Relaxed surfaces of InY3O6 (Ia-3)

Miller indices refer to the conventional cell with roughly a = 10.5 Å. A slab's termination, or an adsorbate's site, needn't be the most stable one. Unless it was free, the lattice is the bulk crystal's, which may come from another functional.

A (111) slab (12 In, 72 O and 36 Y atoms), relaxed in r2SCAN:
120
Lattice="14.8597 0 0 7.4299 12.8689 0 0 0 23.4594" pbc="T T F"
O 14.85 2.01 7.734
O 9.176 11.872 7.734
O 20.553 11.855 7.734
O 3.774 1.957 8.074
O 7.227 2.162 8.139
O 11.278 2.29 8.074
O 9.374 5.177 8.139
O 5.689 5.529 8.139
O 7.237 8.622 8.074
O 12.723 5.159 8.225
O 18.89 8.439 8.225
O 12.966 12.14 8.225
In 0 0 8.478
Y 9.284 2.981 8.499
Y 5.37 3.338 8.499
Y 7.635 6.55 8.499
Y 11.503 0.158 8.621
Y 1.816 2.828 8.621
Y 8.971 9.882 8.621
In 7.321 0.113 8.829
Y 13.22 3.064 8.796
In 11.101 6.284 8.829
In 3.867 6.472 8.829
Y 20.456 9.917 8.796
Y 10.903 12.757 8.796
Y 14.503 6.253 8.996
Y 17.052 9.433 8.996
Y 13.024 10.051 8.996
O 16.493 7.242 9.102
O 12.885 7.833 9.102
O 15.201 10.662 9.102
O 9.335 0.7 9.307
O 3.368 4.435 9.307
O 9.586 7.735 9.307
O 15.169 4.202 9.558
O 10.914 10.5 9.558
O 18.496 11.036 9.558
O 13.14 0.945 9.806
O 1.679 1.017 9.806
O 7.471 10.907 9.806
O 5.763 3.249 10.671
O 9.165 3.366 10.671
O 7.362 6.254 10.671
O 7.097 0.069 10.991
O 11.252 6.112 10.991
O 3.941 6.688 10.991
O 12.903 3.536 11.116
O 20.206 9.406 11.116
O 11.47 12.796 11.116
O 14.537 6.454 11.164
O 16.862 9.362 11.164
O 13.18 9.922 11.164
Y 9.034 1.188 11.508
Y 3.942 4.451 11.508
Y 9.314 7.23 11.508
Y 16.66 7.155 11.53
Y 12.726 7.733 11.53
Y 15.193 10.85 11.53
In 7.43 4.29 11.73
In 14.86 4.29 11.73
In 11.145 10.724 11.73
In 18.575 10.724 11.73
Y 2.134 0.847 11.93
Y 13.06 1.424 11.93
Y 7.096 10.598 11.93
Y 5.546 1.349 11.951
Y 10.918 4.128 11.951
Y 5.825 7.391 11.951
O 15.183 2.126 12.295
O 16.817 5.044 12.343
O 10.819 8.652 12.343
O 9.109 11.526 12.295
O 16.943 12.042 12.343
O 20.287 12.086 12.295
O 10.919 1.891 12.469
O 3.608 2.467 12.469
O 7.763 8.51 12.469
O 7.498 2.325 12.788
O 5.695 5.213 12.788
O 9.097 5.33 12.788
O 13.181 7.562 13.654
O 16.58 7.634 13.654
O 14.818 10.541 13.654
O 14.551 4.377 13.902
O 18.653 10.413 13.902
O 11.375 10.948 13.902
O 5.273 0.845 14.153
O 11.492 4.145 14.153
O 5.525 7.88 14.153
O 1.974 0.746 14.357
O 13.226 1.337 14.357
O 7.089 10.786 14.357
Y 15.217 2.326 14.463
Y 9.266 11.397 14.463
Y 20.097 12.015 14.463
In 10.993 2.107 14.63
In 3.758 2.295 14.63
In 7.539 8.466 14.63
Y 16.5 5.516 14.663
Y 11.387 8.691 14.663
Y 16.693 11.531 14.663
Y 13.044 5.751 14.838
Y 18.217 8.421 14.838
Y 13.318 11.566 14.838
Y 7.224 2.029 14.961
Y 9.49 5.242 14.961
Y 5.575 5.598 14.961
In 14.86 8.579 14.982
O 10.83 0.141 15.235
O 2.137 3.42 15.235
O 9.323 9.308 15.235
O 9.171 3.05 15.32
O 5.486 3.402 15.32
O 7.633 6.417 15.32
O 18.441 6.289 15.385
O 11.086 6.623 15.385
O 15.052 12.826 15.385
O 14.869 6.569 15.726
O 13.114 9.576 15.726
O 16.596 9.593 15.726

A (111) slab with F added as an adsorbate (1 F, 12 In, 72 O and 36 Y atoms, net moment 1 μB), relaxed in r2SCAN with the first 74 atoms held:
121
Lattice="14.8597 0 0 7.4299 12.8689 0 0 0 23.4594" pbc="T T F"
O 14.85 2.01 6.484
O 9.176 11.872 6.484
O 20.553 11.855 6.484
O 3.774 1.957 6.824
O 11.278 2.29 6.824
O 7.237 8.622 6.824
O 7.227 2.162 6.889
O 9.374 5.177 6.889
O 5.689 5.529 6.889
O 12.723 5.159 6.975
O 18.89 8.439 6.975
O 12.966 12.14 6.975
In 0 0 7.228
Y 9.284 2.981 7.249
Y 5.37 3.338 7.249
Y 7.635 6.55 7.249
Y 11.503 0.158 7.371
Y 1.816 2.828 7.371
Y 8.971 9.882 7.371
Y 13.22 3.064 7.546
Y 20.456 9.917 7.546
Y 10.903 12.757 7.546
In 7.321 0.113 7.579
In 11.101 6.284 7.579
In 3.867 6.472 7.579
Y 14.503 6.253 7.746
Y 17.052 9.433 7.746
Y 13.024 10.051 7.746
O 16.493 7.242 7.852
O 12.885 7.833 7.852
O 15.201 10.662 7.852
O 9.335 0.7 8.057
O 3.368 4.435 8.057
O 9.586 7.735 8.057
O 15.169 4.202 8.308
O 10.914 10.5 8.308
O 18.496 11.036 8.308
O 13.14 0.945 8.556
O 1.679 1.017 8.556
O 7.471 10.907 8.556
O 5.763 3.249 9.421
O 9.165 3.366 9.421
O 7.362 6.254 9.421
O 7.097 0.069 9.741
O 11.252 6.112 9.741
O 3.941 6.688 9.741
O 12.903 3.536 9.866
O 14.537 6.454 9.914
O 16.862 9.362 9.914
O 20.206 9.406 9.866
O 13.18 9.922 9.914
O 11.47 12.796 9.866
Y 9.034 1.188 10.258
Y 3.942 4.451 10.258
Y 9.314 7.23 10.258
Y 16.66 7.155 10.28
Y 12.726 7.733 10.28
Y 15.193 10.85 10.28
In 7.43 4.29 10.48
In 14.86 4.29 10.48
In 11.145 10.724 10.48
In 18.575 10.724 10.48
Y 2.134 0.847 10.68
Y 5.546 1.349 10.701
Y 13.06 1.424 10.68
Y 10.918 4.128 10.701
Y 5.825 7.391 10.701
Y 7.096 10.598 10.68
O 15.183 2.126 11.045
O 9.109 11.526 11.045
O 20.287 12.086 11.045
O 16.817 5.044 11.093
O 10.819 8.652 11.093
O 16.943 12.042 11.093
O 10.892 1.908 11.192
O 3.636 2.482 11.192
O 7.761 8.479 11.193
O 7.503 2.331 11.537
O 5.697 5.206 11.537
O 9.09 5.332 11.537
O 13.183 7.573 12.408
O 16.568 7.63 12.408
O 14.826 10.534 12.408
O 14.536 4.344 12.677
O 18.688 10.42 12.677
O 11.352 10.975 12.677
O 5.326 0.839 12.89
O 11.469 4.193 12.891
O 5.493 7.836 12.89
O 2.16 0.795 12.99
O 13.09 1.472 12.991
O 7.037 10.6 12.993
Y 15.214 2.171 13.282
Y 9.131 11.474 13.281
Y 20.228 12.089 13.281
In 11.002 2.111 13.35
In 3.756 2.284 13.35
Y 16.479 5.461 13.396
In 7.528 8.473 13.351
Y 11.35 8.735 13.396
Y 16.749 11.54 13.397
Y 13.027 5.745 13.576
Y 18.229 8.409 13.575
Y 13.32 11.583 13.575
Y 7.234 2.033 13.699
Y 9.48 5.249 13.7
Y 5.573 5.586 13.7
In 14.859 8.58 13.69
O 10.87 0.128 13.987
O 2.102 3.388 13.984
O 9.312 9.351 13.983
O 9.185 3.05 14.057
O 5.477 3.388 14.058
O 18.424 6.262 14.117
O 7.624 6.43 14.058
O 11.07 6.649 14.118
O 15.082 12.825 14.117
F 0.001 0.002 14.316
O 14.86 6.572 14.463
O 13.121 9.582 14.463
O 16.597 9.583 14.463

A (111) slab with F added as an adsorbate (1 F, 12 In, 72 O and 36 Y atoms, net moment 1 μB), relaxed in r2SCAN with the first 74 atoms held:
121
Lattice="14.8597 0 0 7.4299 12.8689 0 0 0 23.4594" pbc="T T F"
O 14.85 2.01 6.484
O 9.176 11.872 6.484
O 20.553 11.855 6.484
O 3.774 1.957 6.824
O 11.278 2.29 6.824
O 7.237 8.622 6.824
O 7.227 2.162 6.889
O 9.374 5.177 6.889
O 5.689 5.529 6.889
O 12.723 5.159 6.975
O 18.89 8.439 6.975
O 12.966 12.14 6.975
In 0 0 7.228
Y 9.284 2.981 7.249
Y 5.37 3.338 7.249
Y 7.635 6.55 7.249
Y 11.503 0.158 7.371
Y 1.816 2.828 7.371
Y 8.971 9.882 7.371
Y 13.22 3.064 7.546
Y 20.456 9.917 7.546
Y 10.903 12.757 7.546
In 7.321 0.113 7.579
In 11.101 6.284 7.579
In 3.867 6.472 7.579
Y 14.503 6.253 7.746
Y 17.052 9.433 7.746
Y 13.024 10.051 7.746
O 16.493 7.242 7.852
O 12.885 7.833 7.852
O 15.201 10.662 7.852
O 9.335 0.7 8.057
O 3.368 4.435 8.057
O 9.586 7.735 8.057
O 15.169 4.202 8.308
O 10.914 10.5 8.308
O 18.496 11.036 8.308
O 13.14 0.945 8.556
O 1.679 1.017 8.556
O 7.471 10.907 8.556
O 5.763 3.249 9.421
O 9.165 3.366 9.421
O 7.362 6.254 9.421
O 7.097 0.069 9.741
O 11.252 6.112 9.741
O 3.941 6.688 9.741
O 12.903 3.536 9.866
O 14.537 6.454 9.914
O 16.862 9.362 9.914
O 20.206 9.406 9.866
O 13.18 9.922 9.914
O 11.47 12.796 9.866
Y 9.034 1.188 10.258
Y 3.942 4.451 10.258
Y 9.314 7.23 10.258
Y 16.66 7.155 10.28
Y 12.726 7.733 10.28
Y 15.193 10.85 10.28
In 7.43 4.29 10.48
In 14.86 4.29 10.48
In 11.145 10.724 10.48
In 18.575 10.724 10.48
Y 2.134 0.847 10.68
Y 5.546 1.349 10.701
Y 13.06 1.424 10.68
Y 10.918 4.128 10.701
Y 5.825 7.391 10.701
Y 7.096 10.598 10.68
O 15.183 2.126 11.045
O 9.109 11.526 11.045
O 20.287 12.086 11.045
O 16.817 5.044 11.093
O 10.819 8.652 11.093
O 16.943 12.042 11.093
O 10.94 1.874 11.186
O 3.582 2.459 11.185
O 7.767 8.537 11.187
O 7.481 2.34 11.545
O 5.714 5.222 11.546
O 9.094 5.309 11.545
O 13.176 7.563 12.412
O 16.579 7.63 12.412
O 14.823 10.543 12.412
O 14.523 4.393 12.642
O 18.653 10.381 12.642
O 11.401 10.96 12.642
O 5.254 0.809 12.886
O 11.531 4.143 12.891
O 5.509 7.923 12.892
O 1.967 0.768 13.111
O 13.212 1.318 13.111
O 7.113 10.785 13.111
Y 15.178 2.347 13.212
Y 9.306 11.422 13.212
Y 20.099 11.969 13.212
In 11.095 2.028 13.348
In 3.644 2.247 13.347
In 7.555 8.598 13.348
Y 16.51 5.504 13.418
Y 11.371 8.688 13.419
Y 16.696 11.547 13.418
Y 13.011 5.753 13.598
Y 18.23 8.392 13.598
Y 13.336 11.594 13.595
Y 7.214 2.144 13.74
Y 9.394 5.177 13.739
Y 5.673 5.539 13.743
In 14.858 8.58 13.704
O 9.338 2.895 13.928
O 5.269 3.337 13.935
O 7.677 6.64 13.926
O 10.879 0.055 14.014
O 2.04 3.419 14.012
O 9.371 9.394 14.016
O 7.63 0.011 14.117
O 3.623 6.257 14.116
O 11.033 6.602 14.118
O 14.861 6.569 14.474
O 13.117 9.582 14.473
O 16.6 9.585 14.474
F 7.433 4.292 14.714

A (111) slab (12 In, 72 O and 36 Y atoms), relaxed in HSE06+D4 with the first 74 atoms held:
120
Lattice="14.8597 0 0 7.4299 12.8689 0 0 0 23.4594" pbc="T T F"
O 14.85 2.01 6.484
O 9.176 11.872 6.484
O 20.553 11.855 6.484
O 3.774 1.957 6.824
O 11.278 2.29 6.824
O 7.237 8.622 6.824
O 7.227 2.162 6.889
O 9.374 5.177 6.889
O 5.689 5.529 6.889
O 12.723 5.159 6.975
O 18.89 8.439 6.975
O 12.966 12.14 6.975
In 0 0 7.228
Y 9.284 2.981 7.249
Y 5.37 3.338 7.249
Y 7.635 6.55 7.249
Y 11.503 0.158 7.371
Y 1.816 2.828 7.371
Y 8.971 9.882 7.371
Y 13.22 3.064 7.546
Y 20.456 9.917 7.546
Y 10.903 12.757 7.546
In 7.321 0.113 7.579
In 11.101 6.284 7.579
In 3.867 6.472 7.579
Y 14.503 6.253 7.746
Y 17.052 9.433 7.746
Y 13.024 10.051 7.746
O 16.493 7.242 7.852
O 12.885 7.833 7.852
O 15.201 10.662 7.852
O 9.335 0.7 8.057
O 3.368 4.435 8.057
O 9.586 7.735 8.057
O 15.169 4.202 8.308
O 10.914 10.5 8.308
O 18.496 11.036 8.308
O 13.14 0.945 8.556
O 1.679 1.017 8.556
O 7.471 10.907 8.556
O 5.763 3.249 9.421
O 9.165 3.366 9.421
O 7.362 6.254 9.421
O 7.097 0.069 9.741
O 11.252 6.112 9.741
O 3.941 6.688 9.741
O 12.903 3.536 9.866
O 14.537 6.454 9.914
O 16.862 9.362 9.914
O 20.206 9.406 9.866
O 13.18 9.922 9.914
O 11.47 12.796 9.866
Y 9.034 1.188 10.258
Y 3.942 4.451 10.258
Y 9.314 7.23 10.258
Y 16.66 7.155 10.28
Y 12.726 7.733 10.28
Y 15.193 10.85 10.28
In 7.43 4.29 10.48
In 14.86 4.29 10.48
In 11.145 10.724 10.48
In 18.575 10.724 10.48
Y 2.134 0.847 10.68
Y 5.546 1.349 10.701
Y 13.06 1.424 10.68
Y 10.918 4.128 10.701
Y 5.825 7.391 10.701
Y 7.096 10.598 10.68
O 15.183 2.126 11.045
O 9.109 11.526 11.045
O 20.287 12.086 11.045
O 16.817 5.044 11.093
O 10.819 8.652 11.093
O 16.943 12.042 11.093
O 10.918 1.894 11.198
O 3.611 2.467 11.198
O 7.76 8.508 11.198
O 7.493 2.322 11.521
O 5.695 5.219 11.521
O 9.102 5.328 11.521
O 13.175 7.569 12.381
O 16.577 7.626 12.381
O 14.827 10.543 12.381
O 14.548 4.377 12.634
O 18.655 10.411 12.634
O 11.376 10.95 12.634
O 5.269 0.85 12.885
O 11.489 4.138 12.885
O 5.532 7.881 12.885
O 1.964 0.742 13.08
O 13.235 1.329 13.08
O 7.091 10.797 13.08
Y 15.218 2.324 13.189
Y 9.263 11.396 13.189
Y 20.098 12.018 13.189
In 10.978 2.104 13.346
In 3.763 2.309 13.346
In 7.549 8.456 13.346
Y 16.495 5.513 13.382
Y 11.387 8.697 13.382
Y 16.698 11.528 13.382
Y 13.043 5.757 13.54
Y 18.212 8.417 13.54
Y 13.324 11.564 13.54
Y 7.222 2.027 13.676
Y 9.493 5.241 13.676
Y 5.575 5.6 13.676
In 14.86 8.579 13.71
O 10.831 0.143 13.941
O 2.138 3.418 13.941
O 9.321 9.308 13.941
O 9.163 3.05 14.02
O 5.49 3.408 14.02
O 7.637 6.41 14.02
O 18.442 6.287 14.074
O 11.083 6.623 14.074
O 15.054 12.828 14.074
O 14.858 6.571 14.429
O 13.121 9.585 14.429
O 16.6 9.582 14.429

A (111) slab with F added as an adsorbate (1 F, 12 In, 72 O and 36 Y atoms, net moment 1 μB), relaxed in HSE06+D4 with the first 74 atoms held:
121
Lattice="14.8597 0 0 7.4299 12.8689 0 0 0 23.4594" pbc="T T F"
O 14.85 2.01 6.484
O 9.176 11.872 6.484
O 20.553 11.855 6.484
O 3.774 1.957 6.824
O 11.278 2.29 6.824
O 7.237 8.622 6.824
O 7.227 2.162 6.889
O 9.374 5.177 6.889
O 5.689 5.529 6.889
O 12.723 5.159 6.975
O 18.89 8.439 6.975
O 12.966 12.14 6.975
In 0 0 7.228
Y 9.284 2.981 7.249
Y 5.37 3.338 7.249
Y 7.635 6.55 7.249
Y 11.503 0.158 7.371
Y 1.816 2.828 7.371
Y 8.971 9.882 7.371
Y 13.22 3.064 7.546
Y 20.456 9.917 7.546
Y 10.903 12.757 7.546
In 7.321 0.113 7.579
In 11.101 6.284 7.579
In 3.867 6.472 7.579
Y 14.503 6.253 7.746
Y 17.052 9.433 7.746
Y 13.024 10.051 7.746
O 16.493 7.242 7.852
O 12.885 7.833 7.852
O 15.201 10.662 7.852
O 9.335 0.7 8.057
O 3.368 4.435 8.057
O 9.586 7.735 8.057
O 15.169 4.202 8.308
O 10.914 10.5 8.308
O 18.496 11.036 8.308
O 13.14 0.945 8.556
O 1.679 1.017 8.556
O 7.471 10.907 8.556
O 5.763 3.249 9.421
O 9.165 3.366 9.421
O 7.362 6.254 9.421
O 7.097 0.069 9.741
O 11.252 6.112 9.741
O 3.941 6.688 9.741
O 12.903 3.536 9.866
O 14.537 6.454 9.914
O 16.862 9.362 9.914
O 20.206 9.406 9.866
O 13.18 9.922 9.914
O 11.47 12.796 9.866
Y 9.034 1.188 10.258
Y 3.942 4.451 10.258
Y 9.314 7.23 10.258
Y 16.66 7.155 10.28
Y 12.726 7.733 10.28
Y 15.193 10.85 10.28
In 7.43 4.29 10.48
In 14.86 4.29 10.48
In 11.145 10.724 10.48
In 18.575 10.724 10.48
Y 2.134 0.847 10.68
Y 5.546 1.349 10.701
Y 13.06 1.424 10.68
Y 10.918 4.128 10.701
Y 5.825 7.391 10.701
Y 7.096 10.598 10.68
O 15.183 2.126 11.045
O 9.109 11.526 11.045
O 20.287 12.086 11.045
O 16.817 5.044 11.093
O 10.819 8.652 11.093
O 16.943 12.042 11.093
O 10.919 1.898 11.187
O 3.615 2.467 11.202
O 7.771 8.494 11.202
O 7.492 2.316 11.521
O 5.697 5.206 11.517
O 9.105 5.319 11.523
O 13.173 7.524 12.373
O 14.84 10.498 12.385
O 16.612 7.754 12.484
O 18.552 10.361 12.53
O 14.565 4.376 12.635
O 11.382 10.94 12.635
O 5.274 0.831 12.888
O 11.506 4.125 12.882
O 5.584 7.848 12.862
O 7.142 10.76 13.017
O 1.981 0.752 13.087
O 13.23 1.304 13.137
Y 15.21 2.318 13.196
Y 9.263 11.4 13.187
In 11.043 2.073 13.334
In 3.762 2.296 13.346
Y 16.704 11.576 13.289
Y 20.07 11.837 13.305
Y 16.539 5.541 13.413
In 7.57 8.471 13.355
Y 11.362 8.677 13.385
Y 13.319 11.542 13.536
Y 13.036 5.702 13.556
In 14.769 8.486 13.568
Y 7.238 2.015 13.671
Y 9.499 5.213 13.675
Y 5.615 5.573 13.671
Y 18.516 8.5 13.716
O 10.807 0.112 13.883
O 2.15 3.435 13.938
O 9.19 3.018 14.005
O 5.507 3.387 14.018
O 7.658 6.403 14.017
O 9.341 9.314 13.966
O 18.501 6.312 14.086
O 11.087 6.603 14.072
O 15.061 12.799 14.052
O 14.854 6.536 14.428
O 13.124 9.55 14.401
O 16.53 9.499 14.435
F 19.661 10.095 14.852
